Relaxed surfaces of NaVO3 (R-3)

Miller indices refer to the conventional cell with roughly a = 5.0 Å, c = 15.6 Å. A slab's termination, or an adsorbate's site, needn't be the most stable one. Unless it was free, the lattice is the bulk crystal's, which may come from another functional.

A (10-11) slab (6 Na, 18 O and 6 V atoms), relaxed in r2SCAN+rVV10:
30
Lattice="5.027 0 0 -2.5135 5.306 0 0 0 26.8103" pbc="T T F"
O 2.8 3.572 7.333
Na -0.29 2.237 7.664
O 1.313 0.424 8.519
V 2.389 4.293 8.741
O 3.906 0.623 9.138
O 0.807 3.61 9.086
V -0.14 5.256 9.761
O -1.581 3.794 10.008
Na -0.054 2.096 10.658
O 1.952 1.054 11.015
O 0.543 4.294 11.59
Na 2.476 3.168 11.955
O 4.035 1.502 12.642
V 2.519 0.07 12.801
O -1.54 4.74 13.234
O 1.54 1.757 13.576
V -0.005 1.12 14.009
O 0.992 4.995 14.168
Na 2.551 3.329 14.855
O -0.543 2.203 15.221
O 0.561 0.137 15.795
Na 0.054 4.4 16.153
O 1.581 2.703 16.803
V 0.14 1.241 17.049
O 3.634 0.568 17.673
O -0.807 2.887 17.724
V 2.638 2.203 18.07
O 1.201 0.766 18.292
Na 0.29 4.259 19.146
O 2.227 2.924 19.477

A (10-14) slab (8 Na, 24 O and 8 V atoms), relaxed in r2SCAN+rVV10:
40
Lattice="5.027 0 0 0 7.7293 0 0 0 25.6943" pbc="T T F"
O 1.426 6.368 7.501
O 0.373 3.846 7.875
O 4.023 7.047 7.894
Na 0.016 1.314 8.238
V 0.023 5.362 8.453
V 2.541 6.791 8.726
Na 2.414 3.108 8.795
O 2.021 0.729 9.116
O 3.406 5.081 9.093
O 0.954 5.668 9.823
O 4.068 2.034 10.189
O 3.076 7.03 10.722
O 1.546 2.709 10.902
V 2.498 0.88 11.105
Na 2.493 4.747 11.275
V 4.999 2.423 11.58
Na 4.977 6.273 11.715
O 0.99 0.563 11.859
O 4.469 3.982 12.032
O 3.534 1.301 12.444
O 1.493 5.238 13.25
O 0.558 2.556 13.662
O 4.037 5.976 13.835
Na 0.05 0.266 13.98
V 0.028 4.116 14.115
Na 2.534 1.792 14.419
V 2.529 5.659 14.59
O 3.481 3.829 14.793
O 1.951 7.238 14.972
O 0.959 4.505 15.505
O 4.073 0.871 15.871
O 1.621 1.458 16.601
O 3.006 5.81 16.579
Na 2.613 3.431 16.899
V 2.486 7.477 16.968
V 5.004 1.177 17.242
Na 5.011 5.224 17.457
O 4.654 2.693 17.819
O 1.004 7.222 17.8
O 3.601 0.171 18.193

A (0001) slab (6 Na, 18 O and 6 V atoms), relaxed in r2SCAN+rVV10:
30
Lattice="5.027 0 0 -2.5135 4.3535 0 0 0 29.4491" pbc="T T F"
Na 0 0 7.689
O 3.017 0.01 8.527
O 1.014 1.736 8.527
O 3.51 2.608 8.527
V 0 2.902 9.284
V 2.513 1.451 9.931
O -0.974 1.694 10.683
O 1.534 2.663 10.683
O -0.559 4.35 10.683
Na 0 0 11.84
Na 0 2.902 12.501
O 3.502 0.244 13.648
O 0.974 1.199 13.648
O 3.065 2.91 13.648
V 2.513 1.451 14.383
V 0 0 15.066
O 1.539 0.252 15.801
O 4.039 1.207 15.801
O 1.962 2.894 15.801
Na 0 2.902 16.948
Na 2.513 1.451 17.609
O 0.559 1.454 18.766
O -1.534 3.142 18.766
O 0.974 4.111 18.766
V 0 0 19.518
V 0 2.902 20.165
O -0.503 1.441 20.922
O 1.517 3.197 20.922
O -1.014 4.069 20.922
Na 2.513 1.451 21.76

A (11-23) slab (10 Na, 30 O and 10 V atoms), relaxed in r2SCAN+rVV10:
50
Lattice="5.8713 0 0 2.1521 8.4368 0 0 0 25.793" pbc="T T F"
Na 1.658 5.83 7.279
O 4.277 2.905 7.721
O 5.389 6.548 7.713
O 1.961 0.954 7.912
O 1.735 3.706 8.222
V 2.849 2.464 8.389
V 5.008 7.908 8.603
O 2.737 7.083 8.746
O 4.23 0.315 8.843
Na 5.465 4.539 9.026
Na 5.995 1.493 9.301
O 3.075 2.51 10.182
O 4.622 7.49 10.298
V 2.809 6.836 10.366
O 3.784 5.034 10.548
O 1.468 5.563 10.607
O 6.501 3.104 11.031
V 2.427 4.018 10.962
O 7.939 8.242 11.078
Na 3.614 0.665 11.479
Na 5.489 6.011 11.791
O 2.486 3.731 12.598
O 3.438 6.865 12.573
O 1.718 1.079 12.841
V 6.309 2.879 12.78
O 5.136 1.666 12.952
V 2.697 8.303 13.013
O 5.567 4.317 13.22
O 6.519 7.451 13.195
Na 3.516 5.171 14.002
Na 3.24 2.08 14.314
O 1.067 2.94 14.715
V 6.579 7.164 14.831
O 2.504 8.078 14.762
O 1.667 5.618 15.186
O 5.222 6.148 15.245
V 6.197 4.346 15.427
O 4.384 3.691 15.495
O 3.778 0.235 15.611
Na 0.859 1.252 16.492
Na 3.541 6.642 16.767
O 2.623 2.43 16.95
O 6.268 4.098 17.047
V 3.998 3.273 17.19
V 4.004 0.281 17.404
O 7.27 7.475 17.571
O 4.892 1.791 17.881
O 3.617 4.634 18.08
O 4.728 8.276 18.072
Na 1.476 5.352 18.514

A (11-26) slab (12 Na, 36 O and 12 V atoms), relaxed in r2SCAN+rVV10:
60
Lattice="7.7293 0 0 -3.2694 8.0698 0 0 0 25.6863" pbc="T T F"
O 4.756 0.07 7.279
O 0.443 5.337 7.414
O 3.278 6.107 7.589
V 1.698 6.611 7.828
Na -2.365 6.987 7.76
Na 5.809 1.59 8.588
O -0.218 3.072 8.691
O 2.868 1.73 9.037
Na 3.835 4.475 8.999
V 0.042 4.743 9.055
O 0.399 0.601 9.156
O -1.603 5.392 9.223
O 1.191 6.494 9.484
V 1.399 2.216 9.565
O 1.723 3.965 9.701
Na 3.798 0.289 10.647
O 6.047 0.67 10.728
O 4.212 6.463 10.651
V 7.594 0.121 10.812
O 4.692 3.494 10.808
O -0.191 4.857 11.039
O 1.128 1.704 11.195
V -1.713 5.701 11.2
Na 2.155 5.629 11.383
O -1.264 7.264 11.494
V 4.532 3.306 12.423
O 4.18 1.56 12.608
Na 0.576 3.397 12.564
O 5.445 5.073 12.711
O 7.456 0.241 12.802
O 2.956 3.977 12.884
O 1.697 7.215 12.976
Na 2.107 0.822 13.123
O 6.232 2.658 13.078
V 5.88 0.912 13.263
O 0.677 5.024 14.193
Na 4.988 6.659 14.303
O 1.555 2.514 14.491
V 1.126 6.587 14.487
O -0.396 7.431 14.648
O 5.72 0.724 14.878
V 2.818 4.097 14.874
O 4.365 3.548 14.958
Na -1.115 3.929 15.039
O 2.93 5.825 15.035
O 0.96 0.254 15.985
V 1.284 2.003 16.121
O -1.778 5.794 16.203
O 2.284 3.617 16.53
O 1.016 6.896 16.463
O -0.186 2.489 16.65
V -0.629 7.545 16.632
Na 3.308 7.813 16.687
O 2.901 1.146 16.995
Na 4.603 2.628 17.099
Na 1.778 5.301 17.926
V -2.285 5.677 17.858
O 3.864 6.181 18.097
O -1.03 6.951 18.273
O 5.656 4.148 18.407

A (10-17) slab (12 Na, 36 O and 12 V atoms), relaxed in r2SCAN+rVV10:
60
Lattice="5.027 0 0 -2.5135 11.3682 0 0 0 26.9472" pbc="T T F"
O -1.08 9.327 7.543
Na -0.026 0.68 7.782
O 1.511 10.041 7.78
O 2.849 7.02 8.526
O 2.03 0.36 8.587
V -0.016 10.058 8.646
V 2.509 8.636 8.742
O 4.044 1.988 9.318
Na 2.521 4.823 9.527
O 0.919 8.535 9.504
Na -0.119 6.592 9.609
O 1.524 2.84 9.682
O -1.52 9.303 9.952
V 2.545 1.133 10.462
V 0.032 2.737 10.491
O -0.511 4.417 10.482
O 0.581 10.889 10.57
O 0.973 1.059 11.218
O 1.538 5.927 11.243
Na -0.002 8.802 11.619
Na 2.515 10.417 11.631
O 3.492 1.923 11.669
O -0.972 6.748 11.747
O 0.576 3.396 12.394
V -0.006 5.02 12.397
V 2.493 6.646 12.483
O 1.972 8.28 12.518
O 3.505 4.896 13.193
Na 0.004 1.33 13.441
O -1.014 9.8 13.354
Na 2.51 2.862 13.506
O 1.014 5.761 13.594
O 1.522 10.665 13.754
O 3.055 7.28 14.429
V 2.534 8.915 14.465
O 1.937 0.796 14.554
V 0.006 10.541 14.55
O 0.972 8.812 15.2
O 4.049 2.269 15.278
Na 2.512 5.144 15.317
Na 0.002 6.758 15.328
O 1.541 3.133 15.73
O -1.538 9.633 15.704
O -0.581 4.671 16.377
V 2.481 1.455 16.456
V -0.031 3.06 16.486
O 0.511 11.144 16.465
O 1.52 6.257 16.996
O 0.989 1.352 17.266
Na 0.119 8.968 17.338
O -0.919 7.026 17.443
Na 2.506 10.737 17.42
O 3.496 2.204 17.63
V 2.518 6.925 18.205
V 0.016 5.502 18.301
O 0.483 3.833 18.361
O 2.178 8.541 18.421
Na 2.539 3.512 19.166
O 3.516 5.519 19.167
O 1.08 6.233 19.404
